Relaxed structures from a DFT study of the reaction Si-CH3 + H2S → Si-SH + CH4 of one molecule with one Si-CH3 bond in hydrogenated amorphous silicon carbonitride (SiCN:H) with 39% H (modelled as Si36N22C28H54)

They can include metastable forms, forms that only their symmetry keeps from distorting, and reference structures, such as a clean host or a free molecule. Many lattices were held, and may come from another functional. Learned potentials proposed many of the starting structures, and made any amorphous part.

A cell of the film with the gas or its products, at a minimum along the reaction's path (28 C, 56 H, 22 N, 1 S and 36 Si atoms), relaxed in r2SCAN+rVV10:
143
Lattice="11.2505 -0.0813 -0.3651 -0.0861 11.3931 0.3412 -0.3669 0.3356 11.7494" pbc="T T T"
Si 7.066 0.347 -0.087
H 9.208 2.766 0.046
C 9.475 3.831 0.064
Si 10.994 7.989 0.118
H 3.58 0.67 0.246
H 6.043 1.36 0.293
H 0.186 5.821 0.303
Si 4.041 6.275 0.327
Si 2.553 8.63 0.345
Si 5.457 8.951 0.364
H 9.284 9.549 0.433
H 1.094 2.056 0.485
N 9.497 8.591 0.684
Si 8.179 7.462 0.923
N 1.021 9.223 0.858
N 2.647 7.049 1.019
H 9.569 4.142 1.105
N 0.01 6.433 1.1
H 2.731 2.825 1.17
N 3.944 9.376 1.156
H 6.06 5.126 1.281
S 1.418 3.028 1.354
C 6.639 8.302 1.638
C 5.202 5.658 1.709
H 8.876 11.114 1.699
C 7.797 11.259 1.837
H 9.685 6.167 2.034
Si 1.381 6.645 2.131
H 7.791 0.73 2.169
H 4.615 4.917 2.271
N 8.754 6.52 2.276
Si 0.956 9.509 2.55
Si 5.769 7.056 2.844
H 9.355 9.299 2.789
Si 7.134 9.753 2.757
H -0.039 10.574 2.778
Si 3.972 9.278 2.932
H 11.003 4.583 2.992
N 0.58 7.917 3.108
H 1.92 1.116 3.315
N 2.173 5.639 3.26
H 4.191 2.93 3.368
N 2.434 9.9 3.381
H 5.315 11.321 3.373
H 9.735 1 3.546
H 9.415 4.13 3.593
N 4.246 7.634 3.584
C 8.668 9.173 3.645
C 5.467 10.246 3.557
H 1.796 4.784 3.668
Si 8.619 7.307 3.849
C 10.484 4.153 3.85
H 10.817 3.119 3.953
N 6.936 6.939 4.151
C 1.867 0.858 4.376
H 5.332 1.994 4.362
C 4.471 2.675 4.398
Si 3.103 6.575 4.424
C 9.39 0.593 4.503
H 8.33 0.851 4.623
H 6.109 4.842 4.558
H 5.497 10.118 4.649
H 0.879 1.192 4.716
Si 0.357 7.942 4.82
Si 9.566 10.132 4.939
Si 1.836 10.454 4.929
H 6.554 6.891 5.09
C 10.059 6.93 5.111
H 9.936 1.106 5.304
Si 3.023 1.938 5.291
Si 5.017 4.221 5.321
C 0.126 9.77 5.319
Si 10.565 5.15 5.425
N 1.949 7.452 5.391
N 1.959 3.261 5.523
N 3.701 5.379 5.552
H 1.032 2.926 5.772
H 8.333 4.473 6.127
Si 2.367 4.608 6.476
C 9.332 4.427 6.586
H 7.949 9.231 6.558
C 9.03 9.447 6.606
C 2.474 9.963 6.611
N 0.803 5.245 6.709
H 5.067 10.688 6.717
H 6.457 2.915 6.757
H 9.564 3.367 6.776
Si 9.934 7.798 6.837
N 3.587 1.334 6.856
C 5.634 3.616 6.989
H 6.838 5.995 7.044
Si 2.161 8.069 6.985
Si 0.668 9.965 7.138
Si 3.767 10.979 7.398
H 0.726 5.94 7.457
H 8.961 0.539 7.562
H 4.305 7.455 7.626
Si 4.267 2.66 7.837
C 0.469 8.201 7.801
H 6.434 8.355 7.944
Si 6.403 4.968 8.048
C 3.077 4.123 8.127
N 9.067 6.991 8.149
Si 9.351 10.528 8.089
C 3.365 7.411 8.197
Si 9.295 5.247 8.252
H 6.452 11.148 8.443
H 2.194 3.782 8.694
C -0.027 10.653 8.734
N 6.091 8.562 8.882
H 6.089 1.74 9.015
H 10.58 4.96 8.966
N 3.856 10.432 9.045
H 8.031 3.394 9.096
C 7.859 4.481 9.114
Si 3.651 5.678 9.051
N 5.386 5.803 9.173
H 0.299 11.611 9.152
C 5.033 1.834 9.3
Si 0.493 8.939 9.517
C 8.474 9.758 9.542
Si 6.663 10.111 9.483
Si 3.547 8.731 9.551
Si 8.904 7.902 9.667
Si 5.974 7.23 10.005
H 5.008 2.533 10.147
N 10.573 8.11 10.178
Si 4.291 11.593 10.272
N 2.015 8.92 10.364
H 8.993 10.241 10.377
H 2.563 1.706 10.495
H 7.678 1.354 10.754
C 3.057 5.379 10.806
Si 7.749 5.052 10.889
H 1.963 5.322 10.871
C 7.674 6.967 10.886
C 2.919 0.778 10.966
H 3.426 4.358 10.992
C 4.564 7.923 10.985
C 5.768 10.694 11.068
H 10.081 4.267 11.324
H 1.989 11.479 11.346
H 6.487 4.557 11.502

A cell of the film with the gas or its products, at a minimum along the reaction's path (28 C, 56 H, 22 N, 1 S and 36 Si atoms), relaxed in r2SCAN+rVV10:
143
Lattice="11.2505 -0.0813 -0.3651 -0.0861 11.3931 0.3412 -0.3669 0.3356 11.7494" pbc="T T T"
Si 7.183 0.358 -0.055
H 10.571 0.961 0.148
Si 11.099 7.992 0.145
H 9.236 2.804 0.182
C 9.543 3.856 0.161
H 6.166 1.372 0.319
H 0.291 5.835 0.32
Si 4.141 6.286 0.364
Si 2.653 8.656 0.367
Si 5.566 8.951 0.396
H 9.403 9.56 0.464
N 9.604 8.599 0.712
N 1.119 9.221 0.889
Si 8.286 7.473 0.953
N 0.118 6.434 1.127
N 2.754 7.074 1.052
H 9.604 4.211 1.19
N 4.056 9.384 1.185
H 6.163 5.138 1.303
C 5.307 5.666 1.739
C 6.747 8.309 1.672
H 8.988 11.103 1.738
C 7.911 11.263 1.868
H 9.797 6.184 2.067
H 7.908 0.736 2.198
Si 1.488 6.662 2.159
H 4.724 4.919 2.297
N 8.863 6.533 2.307
Si 1.059 9.513 2.576
H 9.459 9.307 2.821
Si 7.238 9.762 2.79
H 0.068 10.581 2.808
Si 5.876 7.06 2.876
Si 4.079 9.282 2.963
N 0.677 7.922 3.138
H 2.177 1.072 3.277
N 2.277 5.649 3.282
H 4.321 2.933 3.398
H -0.115 4.633 3.396
N 2.538 9.887 3.41
H 5.414 11.327 3.387
H 9.836 1.007 3.574
H 9.525 4.149 3.61
N 4.355 7.638 3.617
C 5.571 10.256 3.586
H 1.922 4.775 3.667
C 8.772 9.183 3.677
C 10.589 4.15 3.886
Si 8.726 7.317 3.88
H 10.888 3.109 4.019
N 7.045 6.944 4.182
C 2.015 0.872 4.342
H 5.449 2.004 4.412
C 4.591 2.689 4.434
C 9.501 0.602 4.535
Si 3.207 6.578 4.452
H 1.011 1.241 4.58
H 6.222 4.861 4.615
H 8.443 0.868 4.666
H 5.6 10.138 4.679
Si 0.463 7.951 4.849
Si 9.672 10.141 4.97
Si 1.945 10.465 4.95
H 6.662 6.905 5.121
C 10.165 6.939 5.141
H 10.059 1.113 5.33
Si 3.137 1.947 5.311
C 0.234 9.785 5.346
Si 5.125 4.232 5.362
N 2.054 7.458 5.419
Si 10.667 5.158 5.455
N 2.061 3.256 5.558
N 3.8 5.381 5.583
H 1.139 2.912 5.817
H 8.433 4.482 6.162
Si 2.466 4.61 6.504
C 9.433 4.435 6.618
H 8.057 9.242 6.589
C 9.139 9.456 6.637
C 2.58 9.973 6.638
N 0.904 5.249 6.738
H 6.553 2.918 6.799
H 9.665 3.375 6.806
H 5.174 10.692 6.764
N 3.687 1.339 6.882
Si 10.04 7.805 6.867
C 5.732 3.62 7.033
Si 2.266 8.073 7.014
H 6.938 5.997 7.089
Si 0.774 9.972 7.165
Si 3.869 10.987 7.431
H 0.83 5.946 7.484
H 9.069 0.549 7.592
H 4.409 7.447 7.659
C 0.575 8.206 7.828
Si 4.357 2.666 7.868
H 6.531 8.359 7.971
Si 6.505 4.97 8.093
Si 9.464 10.539 8.12
C 3.171 4.128 8.161
N 9.172 6.997 8.178
C 3.468 7.413 8.229
Si 9.399 5.253 8.286
H 6.557 11.152 8.477
H 2.282 3.789 8.722
C 0.084 10.66 8.758
N 6.194 8.566 8.912
H 6.166 1.725 9.031
H 10.686 4.967 8.998
H 8.14 3.401 9.144
Si 3.747 5.678 9.094
N 3.962 10.44 9.084
C 7.967 4.488 9.156
N 5.484 5.803 9.215
H 0.419 11.611 9.181
C 5.115 1.838 9.334
Si 0.598 8.946 9.544
Si 6.778 10.11 9.511
Si 3.651 8.73 9.585
C 8.585 9.765 9.569
Si 9.01 7.909 9.695
Si 6.078 7.235 10.038
H 10.05 1.494 10.134
H 5.117 2.53 10.184
N 10.679 8.114 10.205
Si 4.434 11.582 10.302
N 2.119 8.916 10.388
H 9.098 10.248 10.407
H 2.572 1.768 10.456
H 7.783 1.348 10.768
Si 7.853 5.067 10.93
H 2.04 5.374 10.896
C 3.138 5.388 10.851
C 7.779 6.981 10.916
C 10.747 1.294 10.951
C 4.669 7.926 11.017
H 3.472 4.359 11.057
C 5.887 10.693 11.103
H -0.008 0.413 11.179
S 2.932 0.782 11.308
H 0.251 2.163 11.348
H 10.17 4.226 11.457
H 6.581 4.581 11.526

A cell of the film after the reaction, with the volatile product taken out (27 C, 52 H, 22 N, 1 S and 36 Si atoms), relaxed in r2SCAN+rVV10:
138
Lattice="11.2505 -0.0813 -0.3651 -0.0861 11.3931 0.3412 -0.3669 0.3356 11.7494" pbc="T T T"
Si 7.243 0.345 -0.086
H 9.338 2.767 0.08
C 9.612 3.831 0.096
H 6.294 1.441 0.227
Si 11.094 7.993 0.15
H 0.292 5.839 0.327
Si 4.133 6.29 0.369
Si 2.645 8.661 0.372
Si 5.562 8.954 0.4
H 9.391 9.556 0.479
N 9.597 8.593 0.716
N 1.111 9.227 0.892
Si 8.282 7.465 0.957
H 9.698 4.142 1.137
N 0.115 6.436 1.135
N 2.748 7.08 1.058
N 4.05 9.39 1.185
H 6.159 5.144 1.3
C 5.302 5.668 1.74
C 6.743 8.308 1.673
H 9.001 11.116 1.765
C 7.919 11.262 1.868
H 9.789 6.173 2.071
H 7.892 0.737 2.189
Si 1.483 6.667 2.167
H 4.723 4.917 2.297
N 8.856 6.525 2.312
Si 1.054 9.518 2.58
H 9.46 9.305 2.826
Si 7.239 9.762 2.787
H 0.064 10.586 2.816
Si 5.871 7.063 2.879
Si 4.075 9.287 2.965
N 0.673 7.927 3.144
H 2.167 1.074 3.284
N 2.274 5.654 3.288
H 4.311 2.937 3.401
H -0.109 4.633 3.395
N 2.534 9.891 3.416
H 5.414 11.332 3.378
H 9.82 1.008 3.582
H 9.527 4.154 3.6
N 4.351 7.643 3.62
C 5.57 10.261 3.582
H 1.921 4.779 3.672
C 8.769 9.181 3.679
C 10.589 4.153 3.882
Si 8.722 7.315 3.882
H 10.886 3.111 4.018
N 7.04 6.946 4.185
C 2.007 0.874 4.349
H 5.443 2.008 4.411
C 4.583 2.692 4.436
C 9.487 0.601 4.542
Si 3.203 6.584 4.457
H 1.003 1.242 4.59
H 6.215 4.863 4.616
H 8.429 0.862 4.675
H 5.601 10.148 4.676
Si 0.459 7.955 4.855
Si 9.665 10.141 4.975
Si 1.939 10.468 4.957
H 6.656 6.912 5.124
C 10.161 6.94 5.143
H 10.045 1.112 5.338
Si 3.131 1.95 5.314
Si 5.119 4.235 5.363
N 2.05 7.463 5.424
C 0.228 9.788 5.354
Si 10.663 5.159 5.452
N 2.056 3.26 5.559
N 3.795 5.386 5.587
H 1.134 2.917 5.817
H 8.422 4.496 6.146
Si 2.46 4.614 6.507
C 9.42 4.438 6.606
H 8.05 9.238 6.593
C 9.132 9.453 6.641
C 2.573 9.977 6.646
N 0.897 5.25 6.739
H 6.546 2.921 6.801
H 9.642 3.375 6.789
H 5.167 10.694 6.77
N 3.681 1.341 6.886
Si 10.035 7.804 6.87
C 5.725 3.623 7.034
Si 2.26 8.076 7.02
H 6.921 6.006 7.098
Si 0.768 9.976 7.174
Si 3.863 10.99 7.439
H 0.822 5.949 7.485
H 9.058 0.542 7.599
H 4.404 7.448 7.667
C 0.569 8.209 7.833
Si 4.351 2.669 7.869
H 6.533 8.345 7.98
Si 6.494 4.971 8.097
Si 9.453 10.533 8.126
C 3.164 4.13 8.165
N 9.168 6.994 8.18
C 3.463 7.414 8.235
Si 9.391 5.249 8.276
H 6.554 11.141 8.474
H 2.275 3.789 8.723
C 0.072 10.658 8.772
N 6.189 8.555 8.917
H 6.164 1.723 9.028
H 10.678 4.957 8.982
H 8.131 3.397 9.129
C 7.96 4.484 9.149
Si 3.738 5.678 9.1
N 3.959 10.444 9.093
N 5.475 5.796 9.228
H 0.402 11.607 9.207
C 5.114 1.841 9.332
Si 6.77 10.103 9.512
Si 3.647 8.731 9.591
Si 0.591 8.946 9.551
C 8.578 9.755 9.574
Si 9.007 7.901 9.699
Si 6.073 7.227 10.047
H 5.12 2.537 10.178
N 10.675 8.108 10.211
Si 4.429 11.59 10.311
N 2.114 8.92 10.393
H 9.092 10.237 10.412
H 2.62 1.84 10.493
H 7.91 1.233 10.731
Si 7.874 5.051 10.928
H 2.027 5.383 10.902
C 3.126 5.392 10.856
C 7.779 6.966 10.921
C 4.665 7.928 11.022
H 3.456 4.363 11.065
C 5.886 10.697 11.104
S 2.929 0.816 11.318
H 10.223 4.253 11.364
H 6.623 4.548 11.555

A cell of the film after the reaction, with the volatile product taken out (27 C, 52 H, 22 N, 1 S and 36 Si atoms), relaxed in r2SCAN+rVV10:
138
Lattice="11.2505 -0.0813 -0.3651 -0.0861 11.3931 0.3412 -0.3669 0.3356 11.7494" pbc="T T T"
Si 7.566 0.111 -0.086
H 9.369 2.743 0.051
C 9.629 3.809 0.099
Si 11.073 7.976 0.173
H 0.269 5.824 0.348
Si 4.111 6.269 0.407
Si 2.632 8.644 0.413
Si 5.562 8.929 0.443
H 9.4 9.569 0.53
N 9.579 8.589 0.731
N 1.092 9.209 0.922
Si 8.264 7.469 0.99
H 9.711 4.091 1.149
N 2.729 7.061 1.1
N 0.091 6.418 1.157
N 4.049 9.362 1.238
H 6.146 5.114 1.301
C 6.716 8.296 1.733
C 7.459 0.029 1.75
C 5.294 5.63 1.759
H 6.622 0.675 2.043
H 8.366 0.499 2.15
H 9.773 6.169 2.091
Si 1.453 6.641 2.196
H 4.722 4.871 2.312
N 8.843 6.522 2.334
Si 1.021 9.492 2.612
H 9.383 9.376 2.794
H 0.038 10.564 2.847
Si 5.85 7.017 2.911
Si 7.12 9.745 2.917
H 11.081 4.56 3.03
Si 4.034 9.211 3.025
N 0.642 7.899 3.173
H 2.194 1.033 3.314
N 2.223 5.608 3.316
H 4.281 2.903 3.446
N 2.502 9.843 3.451
H 9.876 1.017 3.641
H 9.489 4.109 3.622
N 4.307 7.552 3.636
H 1.845 4.742 3.695
C 8.74 9.215 3.679
C 5.492 10.06 3.844
C 10.555 4.138 3.888
Si 8.708 7.329 3.892
H 5.357 11.145 3.92
H 10.889 3.107 4.015
N 7.03 6.943 4.213
C 2.01 0.837 4.376
H 5.421 1.983 4.458
C 4.559 2.663 4.481
Si 3.16 6.524 4.487
C 9.513 0.601 4.587
H 1.001 1.205 4.593
H 8.459 0.883 4.698
H 6.167 4.856 4.653
Si 0.44 7.932 4.884
H 5.491 9.658 4.865
Si 9.658 10.134 4.993
Si 1.93 10.433 4.994
H 6.667 6.853 5.156
C 10.136 6.93 5.16
H 10.066 1.091 5.399
Si 3.11 1.915 5.363
Si 5.082 4.209 5.405
C 0.217 9.765 5.385
Si 10.623 5.14 5.461
N 2.027 7.431 5.456
N 2.017 3.211 5.613
N 3.746 5.338 5.627
H 1.1 2.855 5.876
H 8.375 4.489 6.149
C 9.373 4.414 6.605
Si 2.415 4.572 6.551
H 8.034 9.221 6.607
C 9.116 9.431 6.648
C 2.562 9.947 6.691
H 6.513 2.897 6.839
H 9.586 3.346 6.771
N 0.853 5.222 6.76
H 5.15 10.675 6.827
N 3.657 1.314 6.938
Si 10.016 7.78 6.89
C 5.693 3.601 7.072
H 6.878 5.99 7.143
Si 2.242 8.045 7.053
Si 0.753 9.948 7.206
H 0.779 5.927 7.498
Si 3.848 10.965 7.496
H 9.038 0.506 7.638
H 4.381 7.416 7.708
Si 4.324 2.645 7.917
C 0.549 8.182 7.863
H 6.508 8.261 7.998
Si 6.463 4.945 8.138
Si 9.44 10.496 8.142
C 3.126 4.102 8.211
N 9.154 6.953 8.193
Si 9.366 5.209 8.283
C 3.44 7.388 8.277
H 6.542 11.08 8.472
H 2.243 3.757 8.776
C 0.057 10.631 8.799
N 6.155 8.495 8.927
H 6.166 1.699 9.017
H 10.657 4.903 8.975
Si 3.706 5.652 9.142
H 8.103 3.372 9.162
C 7.939 4.461 9.177
N 3.966 10.429 9.159
H 0.38 11.584 9.232
N 5.444 5.754 9.28
C 5.13 1.821 9.362
Si 6.76 10.035 9.502
Si 3.633 8.712 9.634
Si 0.576 8.919 9.582
C 8.563 9.685 9.557
Si 8.995 7.855 9.712
Si 6.05 7.19 10.085
H 5.182 2.515 10.21
N 10.66 8.073 10.235
N 2.098 8.904 10.431
H 9.058 10.151 10.41
Si 4.487 11.574 10.37
H 2.744 1.871 10.654
H 1.993 5.374 10.945
C 3.091 5.375 10.897
Si 7.873 5.028 10.959
C 7.761 6.944 10.953
H 3.417 4.345 11.109
C 4.65 7.907 11.063
C 5.949 10.651 11.127
H 6.997 1.847 11.226
S 3.046 0.816 11.443
H 10.239 4.256 11.37
H 6.637 4.51 11.602
H 8.529 11.571 11.617

A cell of the film after the gas was taken out (28 C, 54 H, 22 N and 36 Si atoms), relaxed in r2SCAN+rVV10:
140
Lattice="11.2505 -0.0813 -0.3651 -0.0861 11.3931 0.3412 -0.3669 0.3356 11.7494" pbc="T T T"
Si 7.007 0.336 -0.091
H 9.191 2.756 0.042
C 9.468 3.819 0.056
Si 10.939 7.983 0.115
H 3.522 0.746 0.216
H 5.985 1.349 0.289
H 0.131 5.827 0.289
Si 3.982 6.266 0.332
Si 2.498 8.625 0.344
Si 5.4 8.941 0.364
H 9.232 9.543 0.441
N 9.442 8.582 0.683
Si 8.125 7.453 0.923
N 0.965 9.215 0.856
N 2.592 7.047 1.025
H 9.561 4.13 1.097
N -0.042 6.425 1.097
N 3.89 9.369 1.157
H 6.009 5.125 1.268
C 6.585 8.292 1.638
C 5.15 5.648 1.705
H 8.818 11.103 1.695
C 7.739 11.248 1.834
H 9.632 6.158 2.036
Si 1.325 6.643 2.134
H 7.734 0.72 2.164
H 4.571 4.898 2.263
N 8.701 6.512 2.276
Si 0.9 9.499 2.548
Si 5.715 7.044 2.844
H 9.301 9.294 2.789
Si 7.078 9.744 2.756
H -0.091 10.567 2.777
Si 3.918 9.264 2.932
H 10.98 4.54 2.994
N 0.519 7.909 3.107
H 1.992 1.066 3.256
N 2.114 5.631 3.256
H 4.146 2.931 3.368
N 2.378 9.878 3.381
H 5.257 11.308 3.369
H 9.658 0.993 3.543
H 9.369 4.136 3.57
H 1.756 4.761 3.648
N 4.193 7.62 3.587
C 8.613 9.167 3.644
C 5.412 10.235 3.558
C 10.432 4.138 3.848
Si 8.566 7.301 3.848
H 10.733 3.097 3.981
N 6.884 6.93 4.15
C 1.846 0.858 4.321
H 5.284 1.993 4.366
C 4.424 2.676 4.399
Si 3.045 6.562 4.424
C 9.332 0.586 4.507
H 8.275 0.847 4.647
H 0.844 1.222 4.575
H 6.055 4.847 4.575
H 5.442 10.109 4.65
Si 0.302 7.938 4.82
Si 9.509 10.126 4.94
Si 1.782 10.451 4.922
H 6.5 6.895 5.089
C 10.005 6.925 5.109
H 9.895 1.099 5.298
Si 2.976 1.931 5.284
Si 4.964 4.218 5.329
C 0.071 9.771 5.317
Si 10.508 5.143 5.419
N 1.893 7.444 5.389
N 1.9 3.241 5.529
N 3.638 5.366 5.554
H 0.979 2.896 5.791
H 8.268 4.483 6.113
Si 2.306 4.593 6.478
C 9.265 4.425 6.573
H 7.894 9.223 6.557
C 8.975 9.439 6.606
C 2.418 9.959 6.605
N 0.743 5.234 6.706
H 5.014 10.674 6.717
N 3.533 1.322 6.849
H 6.4 2.908 6.763
H 9.486 3.362 6.759
Si 9.879 7.791 6.836
C 5.576 3.607 6.996
Si 2.105 8.059 6.984
H 6.768 5.991 7.063
Si 0.614 9.961 7.138
Si 3.714 10.968 7.396
H 0.667 5.93 7.453
H 8.904 0.53 7.562
H 4.247 7.432 7.628
Si 4.208 2.647 7.838
C 0.414 8.195 7.799
H 6.382 8.333 7.95
C 3.015 4.108 8.13
Si 6.342 4.956 8.062
N 9.011 6.983 8.146
Si 9.295 10.52 8.091
Si 9.237 5.238 8.243
C 3.306 7.396 8.199
H 6.391 11.128 8.438
H 2.132 3.763 8.695
C -0.083 10.645 8.735
H 10.526 4.949 8.946
N 6.033 8.542 8.886
H 6.027 1.726 9.018
N 3.799 10.419 9.043
H 7.981 3.384 9.095
C 7.808 4.471 9.116
Si 3.586 5.659 9.062
N 5.322 5.78 9.194
H 0.241 11.601 9.159
C 4.971 1.82 9.3
Si 0.437 8.931 9.516
C 8.415 9.747 9.54
Si 6.603 10.096 9.482
Si 3.493 8.718 9.551
Si 8.848 7.892 9.665
Si 5.917 7.213 10.014
H 4.943 2.521 10.146
N 10.517 8.1 10.176
Si 4.225 11.582 10.274
H 2.46 1.665 10.442
N 1.96 8.909 10.363
H 8.931 10.229 10.377
H 7.62 1.342 10.752
C 2.972 5.372 10.818
Si 7.725 5.038 10.894
H 1.873 5.369 10.862
C 7.623 6.953 10.888
C 2.851 0.775 10.959
H 3.295 4.339 11.02
C 4.505 7.91 10.988
C 5.708 10.683 11.066
H 10.076 4.237 11.318
H 1.938 11.465 11.397
H 6.479 4.53 11.529

A cell of the film with the gas or its products, at a minimum along the reaction's path (28 C, 56 H, 22 N, 1 S and 36 Si atoms), relaxed in r2SCAN+rVV10:
143
Lattice="11.5256 -0.1591 -0.205 -0.1579 11.5632 0.3042 -0.2046 0.3051 11.4798" pbc="T T T"
C 5.906 3.723 0.242
C 0.597 6.828 0.173
Si 5.951 1.871 0.344
H -0.033 3.405 0.257
C 5.468 7.468 0.277
Si 0.398 8.704 0.278
H 10.483 8.877 0.265
H 8.156 1.034 0.478
H 4.92 4.088 0.561
H 5.245 6.448 0.627
H 1.576 6.578 0.596
Si 10.822 5.513 0.659
H 6.654 4.193 0.892
C -0.069 3.925 1.223
N 2.251 2.016 1.497
N 5.684 10.243 1.546
H 10.641 3.278 1.578
H 2.563 4.547 1.739
N 1.241 9.351 1.674
Si 2.936 9.601 1.654
N 5.624 1.372 1.945
Si 5.578 8.509 1.865
H 9.042 5.813 2.02
H 7.761 7.811 1.992
Si 1.532 3.535 2.115
N 10.012 6.136 2.061
H 3.547 7.279 2.247
H 4.976 2.07 2.315
H 9.756 9.164 2.512
N 3.343 11.08 2.532
H 1.49 6.247 2.613
H 0.047 0.409 2.688
N 7.05 8.121 2.654
C 3.854 8.261 2.656
Si 5.075 11.317 2.712
Si 2.483 0.806 2.764
H 7.586 5.234 2.758
H 4.652 4.746 3.027
H 6.694 2.679 3.23
C 10.516 8.811 3.216
Si 0.648 9.664 3.276
H 8.268 0.908 3.365
Si 10.296 6.99 3.536
H 9.059 3.406 3.602
C 0.719 11.536 3.573
Si 1.499 5.738 4.004
N 3.326 1.674 4.061
C 1.227 3.85 4.058
C 6.251 2.809 4.216
Si 7.906 5.427 4.205
Si 7.612 8.462 4.247
H 10.273 9.184 4.213
H 9.144 10.272 4.222
H 0.637 0.175 4.32
Si 5.262 4.37 4.333
Si 7.602 0.07 4.397
Si 3.11 8.14 4.405
C 5.628 11.256 4.441
C 8.743 7.022 4.545
N 1.448 8.705 4.497
Si 5.008 1.382 4.598
C 9.053 3.878 4.603
N 8.223 10.084 4.602
N 2.87 6.421 4.816
Si 10.998 4.303 4.939
N 6.338 5.587 4.934
C -0.016 6.313 4.901
Si 2.566 2.93 5.119
N 6.265 8.366 5.283
Si 7.666 2.806 5.488
H 9.089 6.978 5.585
C 4.04 4.013 5.652
Si 5.415 9.82 5.669
C 3.752 9.152 5.847
N 7.74 1.06 5.89
Si 0.697 7.831 5.855
H 2.999 9.935 5.915
Si 6.071 6.85 6.094
H 9.971 8.87 6.116
S 10.612 0.531 6.318
H 11.303 3.831 6.311
Si 3.387 5.579 6.28
H 2.317 11.359 6.281
C 4.875 1.336 6.382
C 10.862 8.512 6.633
H 9.675 11.004 6.586
Si 3.172 0.706 6.919
H 1.013 1.987 6.918
C 2.075 2.238 6.867
Si 5.067 3.109 6.937
N 4.554 6.683 6.903
H 0.065 11.532 6.902
Si 6.444 0.631 7.015
C 6.907 3.581 7.022
H 7.047 4.66 7.051
H 7.146 6.763 7.121
N 1.873 7.715 7.198
Si 3.586 8.074 7.338
C 6.063 10.381 7.318
H 10.517 7.771 7.371
H -0.232 9.499 7.404
N 2.37 5.004 7.578
H 6.955 9.799 7.587
H 7.308 3.176 7.952
H 1.372 7.605 8.079
H 1.944 5.695 8.18
Si 2.594 3.423 8.271
N 4.282 3.049 8.486
N 6.36 1.232 8.655
Si 4.903 10.233 8.758
C 3.452 11.501 8.846
N 4.128 8.667 8.882
H 8.987 10.817 9.038
Si 4.656 1.476 9.133
H 9.615 0.887 9.222
H 0.876 8.89 9.395
H -0.185 10.271 9.627
C 8.88 11.569 9.826
Si 7.266 0.407 9.876
H 9.698 5.204 9.909
C 0.686 9.748 10.045
C 2.028 3.397 10.094
H 0.931 3.409 10.169
Si 2.182 10.872 10.19
C 5.988 10.492 10.266
H 2.368 4.388 10.446
H 8.857 6.615 10.571
H 0.461 6.863 10.587
H 2.849 7.22 10.579
Si 3.856 8.309 10.593
H 6.445 9.579 10.65
N 1.643 0.654 10.704
H 5.865 4.365 10.692
H 9.326 11.149 10.738
H 0.634 0.66 10.816
C 9.29 5.64 10.83
C 4.375 1.326 10.938
H 8.472 4.986 11.156
H 6.233 7.69 11.248
N 7.212 1.44 11.267
Si 2.554 1.979 11.289
C 3.263 9.913 11.356
Si 4.742 11.01 11.516
